Relaxed crystal structures

NaCrW2O8 (P2/c), relaxed in r2SCAN+U:
{"group": "P2/c", "cell": {"a": 9.808, "b": 5.733, "c": 4.949, "beta": 90.12}, "sites": [["Na", "2e", 0, 0.1916, 0.25], ["Cr", "2f", 0.5, 0.1481, 0.25], ["W", "4g", 0.2646, 0.3178, 0.7361], ["O", "4g", 0.1465, 0.1201, 0.6169], ["O", "4g", 0.1714, 0.4117, 0.0475], ["O", "4g", 0.3771, 0.3741, 0.4217], ["O", "4g", 0.3917, 0.1209, 0.9103]]}

CrWO4 (Cmmm), relaxed in r2SCAN+U:
{"group": "Cmmm", "cell": {"a": 6.367, "b": 6.479, "c": 3.109}, "sites": [["Cr", "2a", 0, 0, 0], ["W", "2c", 0.5, 0, 0.5], ["O", "4h", 0.1997, 0, 0.5], ["O", "4i", 0, 0.305, 0]]}

Cr3WO6 (R3), relaxed in r2SCAN+U:
{"group": "R3", "cell": {"a": 5.055, "c": 13.933}, "sites": [["W", "3a", 0, 0, 0.346], ["Cr", "3a", 0, 0, 0.1525], ["Cr", "3a", 0, 0, 0.6508], ["Cr", "3a", 0, 0, 0.8449], ["O", "9b", 0.3128, -0.0068, 0.2452], ["O", "9b", 0.6911, -0.0202, 0.7497]]}

CrWO3 (R32), relaxed in r2SCAN+U:
{"group": "R32", "cell": {"a": 5.184, "c": 13.966}, "sites": [["W", "6c", 0, 0, 0.0954], ["Cr", "6c", 0, 0, 0.4028], ["O", "9d", 0.3299, 0, 0], ["O", "9e", 0.7079, 0, 0.5]]}

Cr7WO12 (R-3), relaxed in r2SCAN+U:
{"group": "R-3", "cell": {"a": 4.997, "c": 55.458}, "sites": [["W", "6c", 0, 0, 0.336], ["Cr", "6c", 0, 0, 0.0416], ["Cr", "6c", 0, 0, 0.089], ["Cr", "6c", 0, 0, 0.1631], ["Cr", "6c", 0, 0, 0.2109], ["Cr", "6c", 0, 0, 0.2854], ["Cr", "6c", 0, 0, 0.4153], ["Cr", "6c", 0, 0, 0.4629], ["O", "18f", 0.3526, 0.3248, 0.024], ["O", "18f", 0.3059, -0.0009, 0.0651], ["O", "18f", 0.0292, 0.6673, 0.1057], ["O", "18f", 0.972, 0.335, 0.1464]]}

WO2 (P42/mnm), relaxed in r2SCAN+U:
{"group": "P4_2/mnm", "cell": {"a": 4.649, "c": 3.243}, "sites": [["W", "2a", 0, 0, 0], ["O", "4f", 0.3038, 0.3038, 0]]}

Cr3WO6 (R3), relaxed in HSE06:
{"group": "R3", "cell": {"a": 4.999, "c": 13.961}, "sites": [["W", "3a", 0, 0, 0.3455], ["Cr", "3a", 0, 0, 0.1565], ["Cr", "3a", 0, 0, 0.6545], ["Cr", "3a", 0, 0, 0.8461], ["O", "9b", 0.3153, -0.0048, 0.2476], ["O", "9b", 0.6889, -0.0157, 0.7519]]}

Na8Cr7WO16 (P2/m), relaxed in r2SCAN+U:
{"group": "P2/m", "cell": {"a": 20.959, "b": 2.979, "c": 5.579, "beta": 107.9}, "sites": [["W", "1a", 0, 0, 0], ["Cr", "2n", 0.1309, 0.5, 0.0027], ["Cr", "2m", 0.2539, 0, 0.0023], ["Cr", "2n", 0.3769, 0.5, 0.0011], ["Cr", "1d", 0.5, 0, 0], ["Na", "1f", 0, 0.5, 0.5], ["Na", "2m", 0.1304, 0, 0.506], ["Na", "2n", 0.2536, 0.5, 0.5019], ["Na", "2m", 0.3769, 0, 0.5012], ["Na", "1h", 0.5, 0.5, 0.5], ["O", "2m", 0.9272, 0, 0.1996], ["O", "2m", 0.1881, 0, 0.2002], ["O", "2m", 0.4344, 0, 0.1992], ["O", "2m", 0.6806, 0, 0.1972], ["O", "2n", 0.0675, 0.5, 0.2137], ["O", "2n", 0.3114, 0.5, 0.2006], ["O", "2n", 0.5575, 0.5, 0.1982], ["O", "2n", 0.8035, 0.5, 0.1954]]}

Cr11WO18 (P3), relaxed in r2SCAN+U:
{"group": "P3", "cell": {"a": 4.984, "c": 13.81}, "sites": [["W", "1a", 0, 0, 0.347], ["Cr", "1a", 0, 0, 0.1506], ["Cr", "1a", 0, 0, 0.6559], ["Cr", "1a", 0, 0, 0.8503], ["Cr", "1b", "1/3", "2/3", 0.0136], ["Cr", "1b", "1/3", "2/3", 0.3205], ["Cr", "1b", "1/3", "2/3", 0.5194], ["Cr", "1b", "1/3", "2/3", 0.8209], ["Cr", "1c", "2/3", "1/3", 0.176], ["Cr", "1c", "2/3", "1/3", 0.4932], ["Cr", "1c", "2/3", "1/3", 0.6845], ["Cr", "1c", "2/3", "1/3", 0.985], ["O", "3d", 0.3159, -0.0036, 0.2454], ["O", "3d", 0.6963, 0.0005, 0.7531], ["O", "3d", 0.973, 0.3319, 0.5881], ["O", "3d", 0.358, 0.3298, 0.081], ["O", "3d", 0.6377, 0.6656, 0.9173], ["O", "3d", 0.0269, 0.6506, 0.4219]]}
